Relaxed structures from a DFT study of H at the Σ11 (113)[1-10] symmetric tilt grain boundary in fcc Cu

They can include metastable forms and reference structures, such as a clean host or a free molecule. Learned potentials proposed many of the starting structures, and made any amorphous part.

A periodic cell (Cu176H), relaxed in r2SCAN with the first 24 atoms held:
177
Lattice="5.0567 -8.3857 0 5.0567 8.3857 0 0 0 24.0057" pbc="T T T"
Cu 5.689 -6.271 0
Cu 1.896 -2.078 0
Cu 4.424 -2.078 0
Cu 6.953 -2.078 0
Cu 3.16 2.115 0
Cu 5.689 2.115 0
Cu 8.217 2.115 0
Cu 4.424 6.308 0
Cu 3.16 -3.997 1.195
Cu 5.689 -3.997 1.195
Cu 1.896 0.196 1.195
Cu 4.425 0.196 1.195
Cu 6.953 0.196 1.195
Cu 9.481 0.196 1.195
Cu 3.16 4.389 1.195
Cu 5.689 4.389 1.195
Cu 3.16 -3.997 22.811
Cu 5.689 -3.997 22.811
Cu 1.896 0.196 22.811
Cu 4.425 0.196 22.811
Cu 6.953 0.196 22.811
Cu 9.481 0.196 22.811
Cu 3.16 4.389 22.811
Cu 5.689 4.389 22.811
Cu 4.427 -5.914 2.2
Cu 3.163 -1.721 2.2
Cu 5.693 -1.721 2.2
Cu 8.22 -1.721 2.203
Cu 1.899 2.472 2.203
Cu 4.427 2.472 2.203
Cu 6.955 2.472 2.2
Cu 5.69 6.665 2.2
Cu 4.431 -3.623 3.323
Cu 6.959 -3.622 3.326
Cu 0.637 0.571 3.325
Cu 3.166 0.571 3.325
Cu 5.694 0.571 3.324
Cu 8.223 0.57 3.322
Cu 4.43 4.764 3.326
Cu 6.958 4.763 3.324
Cu 5.698 -5.532 4.371
Cu 1.903 -1.342 4.365
Cu 4.435 -1.342 4.365
Cu 6.962 -1.339 4.371
Cu 3.169 2.854 4.373
Cu 5.698 2.854 4.371
Cu 8.226 2.853 4.367
Cu 4.433 7.047 4.372
Cu 3.172 -3.242 5.464
Cu 5.701 -3.24 5.469
Cu 1.905 0.951 5.467
Cu 4.439 0.951 5.467
Cu 6.967 0.954 5.464
Cu 9.49 0.954 5.465
Cu 3.172 5.148 5.472
Cu 5.7 5.147 5.47
Cu 4.437 -5.145 6.525
Cu 6.965 -5.143 6.529
Cu 0.647 -0.953 6.525
Cu 3.175 -0.965 6.514
Cu 5.704 -0.954 6.524
Cu 8.232 -0.953 6.527
Cu 4.443 3.243 6.529
Cu 6.971 3.241 6.525
Cu 5.694 -7.045 7.619
Cu 1.915 -2.863 7.628
Cu 4.441 -2.863 7.626
Cu 6.969 -2.851 7.628
Cu 5.719 1.34 7.618
Cu 8.235 1.336 7.623
Cu 3.178 1.354 7.592
Cu 4.443 5.536 7.629
Cu 3.18 -4.778 8.676
Cu 5.708 -4.768 8.676
Cu 1.89 -0.601 8.667
Cu 4.471 -0.603 8.667
Cu 6.976 -0.575 8.677
Cu 9.497 -0.574 8.678
Cu 3.18 3.635 8.676
Cu 5.708 3.616 8.676
H 3.179 0.572 9.25
Cu 4.441 -6.679 9.801
Cu 3.182 -2.505 9.805
Cu 5.711 -2.485 9.806
Cu 8.239 -2.476 9.805
Cu 1.888 1.735 9.819
Cu 4.474 1.734 9.819
Cu 6.978 1.706 9.801
Cu 5.712 5.901 9.805
Cu 4.449 -4.41 10.814
Cu 6.977 -4.394 10.818
Cu 0.634 -0.214 10.823
Cu 5.726 -0.214 10.821
Cu 8.237 -0.21 10.817
Cu 4.445 3.991 10.816
Cu 6.974 3.975 10.814
Cu 3.18 -0.232 10.853
Cu 5.718 -6.323 12.015
Cu 1.923 -2.133 12.009
Cu 4.455 -2.133 12.01
Cu 6.984 -2.132 12.014
Cu 3.19 2.076 12.029
Cu 5.718 2.061 12.014
Cu 8.247 2.062 12.01
Cu 4.451 6.253 12.014
Cu 4.454 -4.403 13.204
Cu 6.981 -4.4 13.209
Cu 0.666 -0.211 13.207
Cu 3.191 -0.21 13.22
Cu 5.717 -0.211 13.206
Cu 8.248 -0.21 13.204
Cu 4.457 3.985 13.208
Cu 6.983 3.982 13.204
Cu 4.452 -6.678 14.213
Cu 3.187 -2.487 14.216
Cu 5.714 -2.484 14.215
Cu 8.245 -2.484 14.216
Cu 1.922 1.709 14.22
Cu 4.455 1.709 14.219
Cu 6.981 1.708 14.212
Cu 5.718 5.902 14.215
Cu 3.185 -4.775 15.337
Cu 5.712 -4.774 15.338
Cu 1.92 -0.582 15.342
Cu 4.45 -0.582 15.342
Cu 6.978 -0.581 15.336
Cu 9.506 -0.581 15.336
Cu 3.185 3.612 15.337
Cu 5.715 3.612 15.338
Cu 5.708 -7.055 16.384
Cu 1.917 -2.862 16.384
Cu 4.445 -2.863 16.384
Cu 6.973 -2.862 16.382
Cu 3.181 1.331 16.384
Cu 5.711 1.33 16.385
Cu 8.238 1.331 16.381
Cu 4.445 5.524 16.383
Cu 4.441 -5.154 17.481
Cu 6.97 -5.154 17.481
Cu 0.648 -0.961 17.483
Cu 3.178 -0.961 17.484
Cu 5.707 -0.961 17.483
Cu 8.234 -0.961 17.481
Cu 4.442 3.232 17.481
Cu 6.971 3.232 17.482
Cu 3.173 -3.246 18.538
Cu 5.701 -3.246 18.538
Cu 1.909 0.947 18.537
Cu 4.438 0.948 18.537
Cu 6.967 0.948 18.538
Cu 9.493 0.948 18.538
Cu 3.173 5.14 18.537
Cu 5.702 5.14 18.538
Cu 5.699 -5.537 19.636
Cu 1.905 -1.344 19.637
Cu 4.435 -1.344 19.637
Cu 6.963 -1.344 19.637
Cu 3.17 2.848 19.636
Cu 5.699 2.849 19.637
Cu 8.227 2.849 19.637
Cu 4.434 7.041 19.637
Cu 4.43 -3.625 20.682
Cu 6.959 -3.625 20.681
Cu 0.637 0.567 20.68
Cu 3.166 0.568 20.681
Cu 5.695 0.568 20.681
Cu 8.223 0.568 20.682
Cu 4.43 4.76 20.681
Cu 6.959 4.76 20.681
Cu 4.428 -5.915 21.804
Cu 3.163 -1.722 21.805
Cu 5.691 -1.722 21.805
Cu 8.219 -1.722 21.804
Cu 1.899 2.471 21.804
Cu 4.427 2.471 21.805
Cu 6.956 2.471 21.804
Cu 5.691 6.664 21.805

A periodic cell (Cu176H), relaxed in r2SCAN with the first 24 atoms held:
177
Lattice="5.0567 -8.3857 0 5.0567 8.3857 0 0 0 24.0057" pbc="T T T"
Cu 5.689 -6.271 0
Cu 1.896 -2.078 0
Cu 4.424 -2.078 0
Cu 6.953 -2.078 0
Cu 3.16 2.115 0
Cu 5.689 2.115 0
Cu 8.217 2.115 0
Cu 4.424 6.308 0
Cu 3.16 -3.997 1.195
Cu 5.689 -3.997 1.195
Cu 1.896 0.196 1.195
Cu 4.425 0.196 1.195
Cu 6.953 0.196 1.195
Cu 9.481 0.196 1.195
Cu 3.16 4.389 1.195
Cu 5.689 4.389 1.195
Cu 3.16 -3.997 22.811
Cu 5.689 -3.997 22.811
Cu 1.896 0.196 22.811
Cu 4.425 0.196 22.811
Cu 6.953 0.196 22.811
Cu 9.481 0.196 22.811
Cu 3.16 4.389 22.811
Cu 5.689 4.389 22.811
Cu 4.424 -5.914 2.2
Cu 3.16 -1.721 2.2
Cu 5.689 -1.721 2.201
Cu 8.217 -1.721 2.201
Cu 1.896 2.472 2.201
Cu 4.423 2.472 2.201
Cu 6.952 2.472 2.2
Cu 5.688 6.665 2.201
Cu 4.424 -3.622 3.324
Cu 6.953 -3.623 3.324
Cu 0.631 0.571 3.323
Cu 3.16 0.57 3.324
Cu 5.689 0.57 3.323
Cu 8.217 0.57 3.323
Cu 4.424 4.763 3.324
Cu 6.952 4.763 3.324
Cu 5.69 -5.533 4.368
Cu 1.897 -1.341 4.368
Cu 4.426 -1.341 4.368
Cu 6.955 -1.34 4.368
Cu 3.161 2.853 4.37
Cu 5.689 2.852 4.369
Cu 8.218 2.852 4.366
Cu 4.425 7.045 4.368
Cu 3.162 -3.239 5.465
Cu 5.691 -3.24 5.467
Cu 1.897 0.952 5.465
Cu 4.427 0.952 5.464
Cu 6.956 0.952 5.465
Cu 9.482 0.952 5.465
Cu 3.162 5.146 5.468
Cu 5.69 5.145 5.467
Cu 4.427 -5.147 6.52
Cu 6.956 -5.148 6.524
Cu 0.634 -0.955 6.522
Cu 3.164 -0.954 6.521
Cu 5.694 -0.955 6.521
Cu 8.221 -0.955 6.526
Cu 4.427 3.238 6.525
Cu 6.957 3.238 6.52
Cu 5.691 -7.048 7.617
Cu 1.902 -2.854 7.619
Cu 4.428 -2.854 7.618
Cu 6.957 -2.854 7.623
Cu 3.165 1.337 7.616
Cu 5.695 1.338 7.616
Cu 8.222 1.337 7.619
Cu 4.43 5.531 7.623
Cu 3.167 -4.767 8.665
Cu 5.691 -4.765 8.663
Cu 1.9 -0.574 8.663
Cu 4.432 -0.575 8.662
Cu 6.958 -0.572 8.67
Cu 9.488 -0.571 8.67
Cu 3.167 3.621 8.668
Cu 5.699 3.621 8.662
Cu 4.429 -6.67 9.788
Cu 3.169 -2.478 9.787
Cu 5.694 -2.475 9.789
Cu 8.225 -2.47 9.789
Cu 1.896 1.717 9.776
Cu 4.439 1.716 9.775
Cu 6.962 1.715 9.787
Cu 5.699 5.912 9.79
Cu 4.429 -4.396 10.799
Cu 6.952 -4.38 10.793
Cu 0.643 -0.199 10.805
Cu 3.166 -0.21 10.787
Cu 5.689 -0.201 10.804
Cu 8.223 -0.199 10.803
Cu 4.445 4.006 10.793
Cu 6.967 3.991 10.798
Cu 3.173 2.147 11.898
Cu 5.686 -6.308 11.988
Cu 1.903 -2.139 11.995
Cu 4.443 -2.14 11.995
Cu 6.969 -2.118 11.994
Cu 5.718 2.076 11.987
Cu 8.231 2.066 11.996
Cu 4.435 6.268 11.994
Cu 4.437 -4.41 13.196
Cu 6.956 -4.374 13.191
Cu 3.176 -0.314 13.194
Cu 0.628 -0.216 13.197
Cu 5.725 -0.216 13.197
Cu 8.233 -0.204 13.194
Cu 4.444 4.01 13.192
Cu 6.965 3.977 13.195
H 3.176 1.32 13.316
Cu 4.427 -6.674 14.211
Cu 3.172 -2.511 14.222
Cu 5.694 -2.477 14.21
Cu 8.229 -2.472 14.207
Cu 1.851 1.727 14.241
Cu 4.496 1.727 14.243
Cu 6.977 1.711 14.21
Cu 5.707 5.909 14.209
Cu 3.17 -4.772 15.34
Cu 5.695 -4.762 15.335
Cu 1.903 -0.587 15.348
Cu 4.443 -0.587 15.348
Cu 6.966 -0.572 15.335
Cu 9.492 -0.571 15.335
Cu 3.171 3.632 15.336
Cu 5.704 3.625 15.335
Cu 5.693 -7.048 16.389
Cu 1.904 -2.86 16.39
Cu 4.434 -2.861 16.39
Cu 6.959 -2.85 16.38
Cu 3.17 1.336 16.396
Cu 5.703 1.338 16.39
Cu 8.226 1.337 16.389
Cu 4.436 5.536 16.38
Cu 4.43 -5.148 17.487
Cu 6.959 -5.146 17.478
Cu 0.636 -0.954 17.488
Cu 3.168 -0.957 17.486
Cu 5.699 -0.954 17.488
Cu 8.224 -0.953 17.482
Cu 4.433 3.24 17.478
Cu 6.962 3.238 17.487
Cu 3.166 -3.24 18.543
Cu 5.695 -3.241 18.538
Cu 1.9 0.952 18.542
Cu 4.431 0.953 18.542
Cu 6.958 0.953 18.542
Cu 9.486 0.953 18.541
Cu 3.166 5.146 18.533
Cu 5.693 5.146 18.539
Cu 5.693 -5.533 19.637
Cu 1.898 -1.341 19.639
Cu 4.429 -1.341 19.639
Cu 6.958 -1.341 19.639
Cu 3.164 2.853 19.633
Cu 5.692 2.852 19.637
Cu 8.221 2.852 19.641
Cu 4.426 7.044 19.64
Cu 4.427 -3.623 20.682
Cu 6.955 -3.622 20.681
Cu 0.633 0.57 20.683
Cu 3.162 0.57 20.682
Cu 5.691 0.57 20.684
Cu 8.218 0.57 20.683
Cu 4.425 4.763 20.681
Cu 6.953 4.762 20.682
Cu 4.425 -5.914 21.805
Cu 3.159 -1.722 21.804
Cu 5.688 -1.721 21.806
Cu 8.216 -1.722 21.807
Cu 1.897 2.472 21.804
Cu 4.424 2.472 21.803
Cu 6.952 2.472 21.805
Cu 5.688 6.665 21.805

A periodic cell (Cu175H), relaxed in r2SCAN with the first 24 atoms held:
176
Lattice="5.0567 -8.3857 0 5.0567 8.3857 0 0 0 24.0057" pbc="T T T"
Cu 5.689 -6.271 0
Cu 1.896 -2.078 0
Cu 4.424 -2.078 0
Cu 6.953 -2.078 0
Cu 3.16 2.115 0
Cu 5.689 2.115 0
Cu 8.217 2.115 0
Cu 4.424 6.308 0
Cu 3.16 -3.997 1.195
Cu 5.689 -3.997 1.195
Cu 1.896 0.196 1.195
Cu 4.425 0.196 1.195
Cu 6.953 0.196 1.195
Cu 9.481 0.196 1.195
Cu 3.16 4.389 1.195
Cu 5.689 4.389 1.195
Cu 3.16 -3.997 22.811
Cu 5.689 -3.997 22.811
Cu 1.896 0.196 22.811
Cu 4.425 0.196 22.811
Cu 6.953 0.196 22.811
Cu 9.481 0.196 22.811
Cu 3.16 4.389 22.811
Cu 5.689 4.389 22.811
Cu 4.427 -5.915 2.207
Cu 3.162 -1.722 2.205
Cu 5.691 -1.722 2.206
Cu 8.22 -1.722 2.205
Cu 1.899 2.47 2.206
Cu 4.427 2.471 2.207
Cu 6.955 2.471 2.205
Cu 5.691 6.664 2.205
Cu 4.428 -3.627 3.328
Cu 6.958 -3.627 3.326
Cu 0.638 0.567 3.331
Cu 3.164 0.567 3.33
Cu 5.692 0.567 3.331
Cu 8.223 0.567 3.33
Cu 4.432 4.759 3.328
Cu 6.958 4.76 3.334
Cu 5.699 -5.539 4.38
Cu 1.905 -1.345 4.38
Cu 4.431 -1.346 4.378
Cu 6.961 -1.347 4.376
Cu 3.168 2.848 4.38
Cu 5.698 2.847 4.38
Cu 8.224 2.847 4.38
Cu 4.435 7.04 4.377
Cu 3.174 -3.247 5.484
Cu 5.699 -3.249 5.471
Cu 1.908 0.946 5.483
Cu 4.432 0.946 5.48
Cu 6.965 0.944 5.477
Cu 9.497 0.945 5.48
Cu 3.174 5.136 5.47
Cu 5.699 5.139 5.484
Cu 4.439 -5.158 6.536
Cu 6.967 -5.157 6.545
Cu 0.648 -0.964 6.54
Cu 3.176 -0.965 6.541
Cu 5.703 -0.965 6.532
Cu 8.233 -0.965 6.531
Cu 4.44 3.228 6.536
Cu 6.968 3.229 6.544
Cu 5.71 -7.059 7.648
Cu 1.914 -2.868 7.64
Cu 4.453 -2.871 7.644
Cu 6.972 -2.869 7.62
Cu 3.175 1.327 7.648
Cu 5.704 1.325 7.634
Cu 8.238 1.325 7.634
Cu 4.433 5.515 7.643
Cu 3.188 -4.777 8.689
Cu 5.72 -4.783 8.694
Cu 1.917 -0.585 8.684
Cu 4.451 -0.595 8.684
Cu 6.974 -0.584 8.674
Cu 9.496 -0.595 8.683
Cu 3.172 3.602 8.694
Cu 5.703 3.609 8.689
Cu 4.459 -6.675 9.802
Cu 3.191 -2.489 9.809
Cu 5.715 -2.514 9.812
Cu 8.237 -2.516 9.812
Cu 1.919 1.75 9.836
Cu 4.436 1.709 9.802
Cu 6.976 1.705 9.798
Cu 5.704 5.895 9.809
H 6.973 -3.2 10.719
Cu 4.466 -4.421 10.815
Cu 0.661 -0.208 10.808
Cu 3.179 -0.208 10.808
Cu 5.703 -0.196 10.805
Cu 8.249 -0.196 10.805
Cu 4.433 3.965 10.815
Cu 6.978 3.986 10.813
Cu 5.708 -6.344 11.999
Cu 1.927 -2.127 12.006
Cu 4.441 -2.127 12.012
Cu 6.984 -2.099 12.002
Cu 3.202 2.04 12
Cu 5.721 2.069 12.002
Cu 8.245 2.069 12.001
Cu 4.469 6.258 12.01
Cu 6.98 -4.409 13.044
Cu 4.452 -4.41 13.193
Cu 0.664 -0.215 13.202
Cu 3.189 -0.215 13.203
Cu 5.72 -0.215 13.195
Cu 8.246 -0.214 13.194
Cu 4.452 3.975 13.192
Cu 6.98 3.984 13.202
Cu 4.448 -6.684 14.203
Cu 3.187 -2.49 14.209
Cu 5.725 -2.501 14.186
Cu 8.234 -2.5 14.185
Cu 1.923 1.725 14.176
Cu 4.457 1.701 14.204
Cu 6.981 1.706 14.203
Cu 5.714 5.896 14.209
Cu 3.185 -4.779 15.329
Cu 5.724 -4.772 15.292
Cu 1.92 -0.579 15.327
Cu 4.451 -0.588 15.327
Cu 6.977 -0.59 15.327
Cu 9.503 -0.588 15.326
Cu 3.171 3.614 15.29
Cu 5.71 3.608 15.329
Cu 5.711 -7.054 16.361
Cu 1.915 -2.865 16.374
Cu 4.451 -2.867 16.368
Cu 6.972 -2.866 16.373
Cu 3.178 1.333 16.361
Cu 5.709 1.325 16.373
Cu 8.236 1.325 16.372
Cu 4.436 5.519 16.366
Cu 4.446 -5.156 17.463
Cu 6.969 -5.153 17.457
Cu 0.648 -0.963 17.47
Cu 3.177 -0.963 17.471
Cu 5.705 -0.965 17.474
Cu 8.234 -0.965 17.473
Cu 4.434 3.231 17.461
Cu 6.969 3.228 17.473
Cu 3.174 -3.248 18.527
Cu 5.701 -3.248 18.532
Cu 1.908 0.948 18.524
Cu 4.435 0.946 18.525
Cu 6.966 0.945 18.53
Cu 9.495 0.947 18.525
Cu 3.172 5.138 18.532
Cu 5.698 5.137 18.526
Cu 5.699 -5.537 19.625
Cu 1.905 -1.346 19.629
Cu 4.433 -1.345 19.63
Cu 6.963 -1.346 19.63
Cu 3.168 2.848 19.624
Cu 5.695 2.847 19.626
Cu 8.228 2.847 19.626
Cu 4.435 7.04 19.629
Cu 4.429 -3.626 20.678
Cu 6.958 -3.626 20.677
Cu 0.637 0.568 20.675
Cu 3.165 0.568 20.675
Cu 5.693 0.567 20.676
Cu 8.223 0.567 20.676
Cu 4.43 4.759 20.678
Cu 6.958 4.76 20.674
Cu 4.427 -5.915 21.799
Cu 3.163 -1.722 21.801
Cu 5.691 -1.722 21.801
Cu 8.22 -1.722 21.801
Cu 1.898 2.471 21.799
Cu 4.426 2.471 21.8
Cu 6.955 2.471 21.798
Cu 5.691 6.664 21.801

A slab (Cu176H), relaxed in r2SCAN with the first 24 atoms held:
177
Lattice="5.0567 -8.3857 0 5.0567 8.3857 0 0 0 35.59" pbc="T T F"
Cu 3.157 -3.975 16.061
Cu 5.686 -3.975 16.061
Cu 1.893 0.218 16.061
Cu 4.422 0.218 16.061
Cu 6.95 0.218 16.061
Cu 9.479 0.218 16.061
Cu 3.157 4.411 16.061
Cu 5.686 4.411 16.061
Cu 5.686 -6.247 17.254
Cu 1.893 -2.054 17.254
Cu 4.422 -2.054 17.254
Cu 6.95 -2.054 17.254
Cu 3.158 2.139 17.254
Cu 5.686 2.139 17.254
Cu 8.214 2.139 17.254
Cu 4.422 6.332 17.254
Cu 3.157 -3.977 18.452
Cu 5.686 -3.977 18.452
Cu 1.893 0.216 18.452
Cu 4.422 0.216 18.452
Cu 6.95 0.216 18.452
Cu 9.479 0.216 18.452
Cu 3.157 4.409 18.452
Cu 5.686 4.409 18.452
H 5.713 -3.436 5.835
Cu 4.445 -4.358 6.489
Cu 6.981 -4.358 6.488
Cu 0.656 -0.165 6.517
Cu 3.184 -0.163 6.513
Cu 8.242 -0.162 6.514
Cu 5.713 -0.121 6.495
Cu 4.451 4.02 6.514
Cu 6.974 4.019 6.514
Cu 5.713 -2.435 7.336
Cu 4.448 -6.648 7.445
Cu 3.159 -2.451 7.444
Cu 8.267 -2.451 7.446
Cu 1.92 1.737 7.445
Cu 4.442 1.746 7.438
Cu 6.983 1.746 7.438
Cu 5.713 5.929 7.435
Cu 6.967 -0.583 8.55
Cu 3.193 -4.768 8.554
Cu 5.71 -4.788 8.59
Cu 1.918 -0.575 8.569
Cu 4.454 -0.584 8.55
Cu 9.503 -0.575 8.569
Cu 3.171 3.617 8.555
Cu 5.711 3.619 8.571
Cu 5.708 -7.046 9.636
Cu 1.915 -2.847 9.631
Cu 4.454 -2.847 9.595
Cu 6.961 -2.847 9.595
Cu 3.185 1.341 9.631
Cu 5.708 1.349 9.623
Cu 8.23 1.341 9.631
Cu 4.444 5.538 9.632
Cu 4.434 -5.132 10.718
Cu 6.973 -5.132 10.719
Cu 0.647 -0.941 10.716
Cu 3.181 -0.941 10.711
Cu 5.704 -0.937 10.711
Cu 8.227 -0.941 10.71
Cu 4.436 3.255 10.711
Cu 6.972 3.255 10.71
Cu 3.177 -3.22 11.774
Cu 5.699 -3.22 11.774
Cu 1.908 0.97 11.786
Cu 4.437 0.97 11.784
Cu 6.96 0.97 11.785
Cu 9.49 0.97 11.786
Cu 3.164 5.165 11.774
Cu 5.699 5.161 11.786
Cu 5.695 -5.512 12.873
Cu 1.904 -1.321 12.873
Cu 4.432 -1.321 12.873
Cu 6.958 -1.321 12.872
Cu 3.168 2.872 12.877
Cu 5.695 2.872 12.868
Cu 8.222 2.872 12.876
Cu 4.43 7.065 12.873
Cu 4.427 -3.603 13.927
Cu 6.955 -3.603 13.927
Cu 0.634 0.589 13.93
Cu 3.164 0.589 13.928
Cu 5.691 0.589 13.932
Cu 8.218 0.589 13.928
Cu 4.425 4.782 13.925
Cu 6.958 4.782 13.925
Cu 4.425 -5.892 15.047
Cu 3.161 -1.7 15.047
Cu 5.69 -1.7 15.046
Cu 8.218 -1.7 15.047
Cu 1.897 2.493 15.047
Cu 4.426 2.494 15.047
Cu 6.953 2.494 15.047
Cu 5.689 6.685 15.047
Cu 4.424 -5.895 19.46
Cu 3.161 -1.702 19.461
Cu 5.689 -1.702 19.461
Cu 8.217 -1.702 19.46
Cu 1.897 2.491 19.46
Cu 4.425 2.491 19.462
Cu 6.954 2.491 19.462
Cu 5.689 6.683 19.462
Cu 4.429 -3.606 20.587
Cu 6.957 -3.606 20.587
Cu 0.636 0.586 20.587
Cu 3.165 0.587 20.587
Cu 5.693 0.587 20.587
Cu 8.221 0.587 20.587
Cu 4.429 4.78 20.587
Cu 6.957 4.779 20.587
Cu 5.696 -5.518 21.633
Cu 1.904 -1.325 21.634
Cu 4.432 -1.325 21.634
Cu 6.96 -1.325 21.634
Cu 3.167 2.868 21.634
Cu 5.696 2.868 21.634
Cu 8.225 2.868 21.635
Cu 4.431 7.06 21.634
Cu 3.171 -3.228 22.735
Cu 5.699 -3.228 22.734
Cu 1.906 0.965 22.734
Cu 4.435 0.965 22.734
Cu 6.963 0.965 22.734
Cu 9.492 0.965 22.734
Cu 3.171 5.158 22.734
Cu 5.699 5.158 22.735
Cu 4.44 -5.136 23.798
Cu 6.967 -5.136 23.798
Cu 0.646 -0.943 23.797
Cu 3.175 -0.943 23.798
Cu 5.703 -0.943 23.797
Cu 8.231 -0.943 23.798
Cu 6.968 3.25 23.797
Cu 4.439 3.25 23.797
Cu 5.708 -7.044 24.887
Cu 1.915 -2.851 24.887
Cu 4.444 -2.851 24.887
Cu 6.972 -2.851 24.887
Cu 3.179 1.342 24.886
Cu 5.708 1.342 24.887
Cu 8.236 1.342 24.887
Cu 4.444 5.535 24.887
Cu 3.184 -4.764 25.962
Cu 5.712 -4.764 25.963
Cu 1.919 -0.571 25.962
Cu 4.448 -0.571 25.962
Cu 6.976 -0.571 25.963
Cu 9.504 -0.571 25.962
Cu 3.183 3.622 25.961
Cu 5.712 3.622 25.962
Cu 4.45 -6.688 27.033
Cu 3.186 -2.495 27.034
Cu 5.714 -2.495 27.033
Cu 8.243 -2.495 27.033
Cu 1.922 1.698 27.033
Cu 4.45 1.698 27.033
Cu 6.979 1.698 27.033
Cu 5.715 5.891 27.034
Cu 4.453 -4.376 28.158
Cu 6.981 -4.377 28.158
Cu 0.66 -0.184 28.157
Cu 3.188 -0.184 28.157
Cu 5.717 -0.183 28.158
Cu 8.245 -0.184 28.157
Cu 4.452 4.009 28.156
Cu 6.981 4.009 28.157
Cu 5.717 -6.282 29.085
Cu 1.924 -2.089 29.085
Cu 4.452 -2.089 29.085
Cu 6.981 -2.089 29.085
Cu 3.188 2.104 29.085
Cu 5.716 2.105 29.085
Cu 8.245 2.104 29.084
Cu 4.452 6.297 29.085
